Relaxed structures from a DFT study of gaseous P(SiH3); name: (silyl)phosphorus

They can include metastable forms and fragments. An ion may have rearranged or come apart. Learned potentials proposed many of the starting structures.

The neutral form of P(SiH3) (3 H, 1 P and 1 Si atoms, triplet), relaxed in ωB97X-D3(BJ):
5
pbc="F F F"
P -0.266 0.884 -1.879
Si 0.018 -0.06 0.128
H 0.236 0.989 1.156
H -1.185 -0.85 0.493
H 1.197 -0.963 0.102

The cation of P(SiH3) (3 H, 1 P and 1 Si atoms, charge +1, doublet), relaxed in ωB97X-D3(BJ):
5
pbc="F F F"
P -0.06 1.115 -1.198
Si 0.095 -0.086 0.614
H 0.508 0.553 1.872
H -0.213 -1.524 0.667
H -0.329 -0.058 -1.955

The anion of P(SiH3) (3 H, 1 P and 1 Si atoms, charge -1, doublet), relaxed in ωB97X-D3(BJ):
5
pbc="F F F"
P -0.216 0.879 -1.932
Si -0.015 -0.001 0.039
H 0.254 0.911 1.217
H -1.165 -0.824 0.578
H 1.143 -0.966 0.097
